Relaxed surfaces of Ra2SiO4 (P-3m1)

Miller indices refer to the conventional cell with roughly a = 6.0 Å, c = 7.8 Å. A slab's termination, or an adsorbate's site, needn't be the most stable one. Unless it was free, the lattice is the bulk crystal's, which may come from another functional.

A (0001) slab (32 O, 16 Ra and 8 Si atoms), relaxed in r2SCAN with the first 26 atoms held:
56
Lattice="5.9985 0 0 0 10.3897 0 0 0 32.3871" pbc="T T F"
O 2.999 1.732 12.142
O 0 6.926 12.142
Si 2.999 1.732 13.763
Si 0 6.926 13.763
O 1.665 0.961 14.342
O 4.333 0.961 14.342
O 2.999 3.272 14.342
O 1.334 6.156 14.342
O 4.664 6.156 14.342
O 0 8.467 14.342
Ra 0 3.463 14.46
Ra 2.999 8.658 14.46
Ra 0 0 16.194
Ra 2.999 5.195 16.194
Ra 2.999 1.732 17.927
Ra 0 6.926 17.927
O 0 1.923 18.046
O 1.334 4.233 18.046
O 4.664 4.233 18.046
O 2.999 7.118 18.046
O 1.665 9.428 18.046
O 4.333 9.428 18.046
Si 0 3.463 18.624
Si 2.999 8.658 18.624
O 0 3.463 20.245
O 2.999 8.658 20.245
Ra 0 10.364 8.186
O 0 2.006 9.547
Ra 0 6.651 9.691
O 1.667 9.541 9.741
O 4.331 9.541 9.741
Ra 2.999 2.114 9.784
O 2.999 7.196 9.822
O 1.329 4.264 10.114
O 4.669 4.264 10.114
Si 2.999 8.735 10.339
Si 0 3.396 10.488
O 0 2.922 12.035
Ra 2.999 5.444 12.01
O 2.999 8.787 11.968
Ra 0 0.059 12.132
Ra 2.999 5.136 20.255
O 2.999 2.273 20.352
O 0 6.798 20.419
Ra 0 10.141 20.377
Si 2.999 1.799 21.899
Si 0 6.849 22.048
O 1.67 0.931 22.273
O 4.329 0.931 22.273
Ra 0 3.081 22.603
O 1.332 6.044 22.646
O 4.666 6.044 22.646
O 0 8.388 22.565
Ra 2.999 8.933 22.696
O 2.999 3.189 22.84
Ra 2.999 5.22 24.201

A (0001) slab (16 O, 8 Ra and 4 Si atoms), relaxed in r2SCAN with the first 12 atoms held:
28
Lattice="5.9985 0 0 -2.9993 5.1949 0 0 0 30.6536" pbc="T T F"
Ra 0 0 12.077
O 2.999 1.732 12.142
Si 2.999 1.732 13.763
O 1.665 0.961 14.342
O 4.333 0.961 14.342
O 2.999 3.272 14.342
Ra 0 3.463 14.46
Ra 0 0 16.194
Ra 2.999 1.732 17.927
O 0 1.923 18.046
O -1.334 4.233 18.046
O 1.334 4.233 18.046
Ra 0 0 7.896
O 0 1.906 9.642
O -1.349 4.242 9.642
O 1.349 4.242 9.642
Ra 2.999 1.732 9.766
Si 0 3.463 10.221
O 0 3.463 11.836
Si 0 3.463 18.652
O 2.999 1.732 20.317
O 0 3.463 20.263
Ra 0 0 20.512
Si 2.999 1.732 21.955
O 1.659 0.958 22.457
O 4.34 0.958 22.457
O 2.999 3.28 22.457
Ra 0 3.463 22.82

A (01-11) slab (48 O, 24 Ra and 12 Si atoms), relaxed in r2SCAN with the first 30 atoms held:
84
Lattice="10.1869 0 0 3.5322 11.4653 0 0 0 29.1004" pbc="T T F"
Ra 6.86 1.025 12.353
Ra 8.626 6.758 12.353
Ra 10.552 3.026 12.546
Ra 12.318 8.759 12.546
O 9.671 0.159 12.771
O 11.437 5.892 12.771
O 8.573 3.636 13.853
O 10.339 9.368 13.853
Si 9.989 0.061 14.382
O 6.01 3.029 14.375
O 6.795 5.579 14.375
Si 11.755 5.794 14.382
O 7.776 8.762 14.375
O 8.561 11.312 14.375
Ra 3.532 2.05 14.55
Ra 5.298 7.783 14.55
O 1.055 1.071 14.725
Si 7.262 4.039 14.718
O 2.035 4.254 14.725
O 2.821 6.804 14.725
Si 9.029 9.772 14.718
O 3.801 9.986 14.725
O 8.678 0.465 15.248
O 10.445 6.197 15.248
O 7.581 3.941 16.329
O 9.347 9.674 16.329
Ra 6.699 1.074 16.554
Ra 8.465 6.807 16.554
Ra 10.392 3.075 16.747
Ra 12.158 8.808 16.747
O 7.859 3.811 8.299
O 9.22 9.902 8.263
Ra 6.606 1.323 8.356
Ra 8.043 6.59 8.517
Ra 6.731 10.553 8.717
O 4.294 1.635 9.167
O 6.006 7.869 9.151
Si 9.69 9.581 9.814
Si 8.202 3.839 9.898
Ra 11.886 5.82 9.949
O 10.013 7.979 10.049
Ra 9.902 0.165 10.128
O 9.653 4.515 10.225
O 10.964 10.56 10.203
O 8.146 2.282 10.427
O 2.15 1.027 10.55
Si 3.424 2.076 10.493
O 2.943 3.626 10.504
Si 5.158 8.01 10.547
O 7.137 4.864 10.618
O 4.698 9.592 10.602
O 3.864 7.033 10.695
O 8.383 10.004 10.728
O 4.3 1.861 11.873
O 6.081 7.744 11.884
Ra 4.979 4.813 12.033
Ra 6.554 10.562 12.43
Ra 5.809 10.736 16.67
Ra 3.852 5.02 17.067
O 2.75 2.089 17.216
O 4.53 7.972 17.227
O 4.966 2.8 18.406
O 3.98 11.294 18.372
O 4.133 0.241 18.498
O 1.693 4.969 18.482
Si 3.673 1.823 18.553
O 5.888 6.207 18.597
Si 5.406 7.757 18.607
O 6.68 8.806 18.551
O 10.871 7.551 18.674
O 9.364 5.318 18.876
O 11.586 10.739 18.897
Ra 9.116 9.668 18.972
O 9.005 1.854 19.051
Ra 7.132 4.013 19.151
Si 10.816 5.994 19.202
Si 9.328 0.252 19.287
O 2.825 1.964 19.95
O 4.536 8.198 19.934
Ra 5.632 10.745 20.383
Ra 10.975 3.243 20.584
Ra 12.412 8.51 20.745
O 11.159 6.022 20.802
O 13.329 11.397 20.837

A (10-11) slab (48 O, 24 Ra and 12 Si atoms), relaxed in r2SCAN with the first 30 atoms held:
84
Lattice="10.1869 0 0 -3.5322 11.4653 0 0 0 29.1004" pbc="T T F"
Ra 6.655 2.05 12.353
Ra 4.889 7.783 12.353
Ra 3.488 4.213 12.893
Ra 1.721 9.945 12.893
O 4.177 1.287 12.991
O 2.411 7.02 12.991
O 1.614 0.497 13.121
O -0.152 6.23 13.121
Si 2.924 0.901 13.986
Si 1.158 6.634 13.986
O 8.152 0.769 14.155
O 7.171 3.952 14.155
O 6.385 6.502 14.155
O 5.405 9.684 14.155
Ra -0.205 3.075 14.55
Ra -1.971 8.808 14.55
O 2.606 2.199 14.946
O 1.626 5.382 14.946
O 0.84 7.932 14.946
O -0.14 11.114 14.946
Si 6.853 5.25 15.115
Si 5.087 10.982 15.115
O 8.163 5.653 15.98
O 6.397 11.386 15.98
O 5.6 4.864 16.109
O 3.834 10.596 16.109
Ra 6.29 1.938 16.207
Ra 4.524 7.67 16.207
Ra 3.123 4.1 16.747
Ra 1.356 9.833 16.747
Ra 6.374 11.197 8.108
O 3.767 11.424 8.565
Ra 7.578 2.7 8.816
Ra 6.429 7.482 8.797
O 6.424 4.963 9.034
O 3.849 5.61 9.469
O 0.26 1.696 9.596
O -0.388 4.319 9.664
O -2.124 10.164 9.659
O -1.263 7.63 9.794
O 2.464 9.164 9.83
O 5.103 9.559 9.756
Si 3.6 10.3 9.776
Si 5.07 4.677 9.959
O 4.96 3.035 10.078
Ra 1.377 6.705 10.139
Ra 2.968 0.991 10.508
Si 0.156 3.073 10.55
Si -1.567 8.977 10.68
O 3.502 11.162 11.193
O 1.572 3.311 11.315
O 5.459 5.221 11.476
O -0.339 9.575 11.542
O 9.111 2.724 11.61
Ra 8.12 5.565 11.706
O 7.377 8.525 11.679
Ra 6.181 11.254 11.878
Ra 1.83 0.629 17.223
O 0.635 3.358 17.422
Ra -0.109 6.318 17.394
O -1.1 9.16 17.49
O 8.35 2.308 17.558
O 2.553 6.662 17.624
O 6.439 8.572 17.785
O 4.509 0.721 17.907
Si -0.609 2.906 18.421
Si -2.331 8.81 18.55
Ra 5.043 10.892 18.592
Ra 6.635 5.179 18.961
O 3.051 8.848 19.022
Si 2.942 7.206 19.141
Si 4.411 1.583 19.325
O 2.909 2.324 19.345
O 5.547 2.719 19.27
O -0.913 4.253 19.306
O -0.052 1.719 19.441
O -1.788 7.564 19.437
O -2.436 10.187 19.505
O 4.162 6.274 19.631
O 1.588 6.92 20.066
Ra 1.582 4.401 20.304
Ra 0.433 9.183 20.285
O 4.245 0.46 20.536
Ra 1.637 0.687 20.992
